Relaxed surfaces of Hf5Pt (P4/mmm)

Miller indices refer to the conventional cell with roughly a = 3.3 Å, c = 11.6 Å. A slab's termination, or an adsorbate's site, needn't be the most stable one. Unless it was free, the lattice is the bulk crystal's, which may come from another functional.

A (103) slab (20 Hf and 4 Pt atoms), relaxed in RPBE:
24
Lattice="3.2655 0 0 0 15.6451 0 0 0 23.0012" pbc="T T F"
Hf 1.633 0.21 7.484
Hf 0 2.953 7.75
Hf 1.633 5.7 7.823
Hf 1.633 11.265 7.801
Pt 0 13.637 7.888
Hf 0 8.538 7.956
Hf 0 0.92 10.001
Pt 0 11.426 10.026
Hf 1.633 13.906 10.096
Hf 1.633 3.738 10.196
Hf 0 6.482 10.278
Hf 1.633 9.16 10.426
Hf 1.633 11.907 12.575
Hf 0 14.584 12.724
Hf 1.633 1.683 12.806
Hf 1.633 7.161 12.905
Hf 0 4.501 13
Pt 0 9.64 12.975
Hf 0 12.528 15.045
Pt 0 7.429 15.113
Hf 1.633 9.802 15.201
Hf 1.633 15.366 15.178
Hf 0 2.468 15.251
Hf 1.633 5.211 15.518

A (103) slab with O added as an adsorbate (40 Hf, 1 O and 8 Pt atoms), relaxed in RPBE with the first 24 atoms held:
49
Lattice="6.531 0 0 0 15.6451 0 0 0 23.0012" pbc="T T F"
Hf 1.633 0.21 6.234
Hf 4.898 0.21 6.234
Hf 0 2.953 6.5
Hf 3.265 2.953 6.5
Hf 1.633 5.7 6.573
Hf 4.898 5.7 6.573
Hf 1.633 11.265 6.551
Hf 4.898 11.265 6.551
Pt 0 13.637 6.638
Pt 3.265 13.637 6.638
Hf 0 8.538 6.706
Hf 3.265 8.538 6.706
Hf 0 0.92 8.751
Hf 3.265 0.92 8.751
Pt 0 11.426 8.776
Pt 3.265 11.426 8.776
Hf 1.633 13.906 8.846
Hf 4.898 13.906 8.846
Hf 1.633 3.738 8.946
Hf 4.898 3.738 8.946
Hf 0 6.482 9.028
Hf 3.265 6.482 9.028
Hf 1.633 9.16 9.176
Hf 4.898 9.16 9.176
Hf 1.634 11.904 11.31
Hf 4.897 11.904 11.31
Hf 0 14.583 11.486
Hf 3.265 14.577 11.469
Hf 1.608 1.682 11.584
Hf 4.923 1.682 11.584
Hf 1.633 7.162 11.643
Hf 4.898 7.162 11.643
Hf 0 4.508 11.735
Hf 3.265 4.509 11.706
Pt 0 9.639 11.721
Pt 3.265 9.638 11.709
Hf 0 12.48 13.776
Hf 3.265 12.505 13.789
Pt 0 7.42 13.858
Pt 3.265 7.436 13.852
Hf 1.63 9.793 13.947
Hf 4.9 9.793 13.947
Hf 3.265 2.499 13.979
Hf 1.618 15.352 14.041
Hf 4.913 15.352 14.041
Hf 0 2.468 14.137
Hf 1.639 5.21 14.242
Hf 4.892 5.21 14.242
O 0 0.568 15.022

A (103) slab with O added as an adsorbate (40 Hf, 1 O and 8 Pt atoms), relaxed in RPBE with the first 24 atoms held:
49
Lattice="6.531 0 0 0 15.6451 0 0 0 23.0012" pbc="T T F"
Hf 1.633 0.21 6.234
Hf 4.898 0.21 6.234
Hf 0 2.953 6.5
Hf 3.265 2.953 6.5
Hf 1.633 5.7 6.573
Hf 4.898 5.7 6.573
Hf 1.633 11.265 6.551
Hf 4.898 11.265 6.551
Pt 0 13.637 6.638
Pt 3.265 13.637 6.638
Hf 0 8.538 6.706
Hf 3.265 8.538 6.706
Hf 0 0.92 8.751
Hf 3.265 0.92 8.751
Pt 0 11.426 8.776
Pt 3.265 11.426 8.776
Hf 1.633 13.906 8.846
Hf 4.898 13.906 8.846
Hf 1.633 3.738 8.946
Hf 4.898 3.738 8.946
Hf 0 6.482 9.028
Hf 3.265 6.482 9.028
Hf 1.633 9.16 9.176
Hf 4.898 9.16 9.176
Hf 1.623 11.894 11.323
Hf 4.908 11.894 11.323
Hf 0 14.604 11.361
Hf 3.265 14.574 11.493
Hf 1.636 1.657 11.577
Hf 4.895 1.657 11.577
Hf 1.633 7.153 11.643
Hf 4.898 7.153 11.643
Hf 0 4.501 11.704
Hf 3.265 4.483 11.747
Pt 3.265 9.617 11.715
Pt 0 9.638 11.753
Hf 3.265 12.451 13.764
Pt 0 7.418 13.859
Pt 3.265 7.404 13.862
Hf 0 12.424 13.877
Hf 0 2.517 13.995
Hf 3.265 2.455 14.045
Hf 1.636 9.76 13.983
Hf 4.895 9.76 13.983
Hf 1.681 15.377 14.063
Hf 4.85 15.377 14.063
Hf 1.622 5.202 14.248
Hf 4.909 5.202 14.248
O 0 14.345 14.728
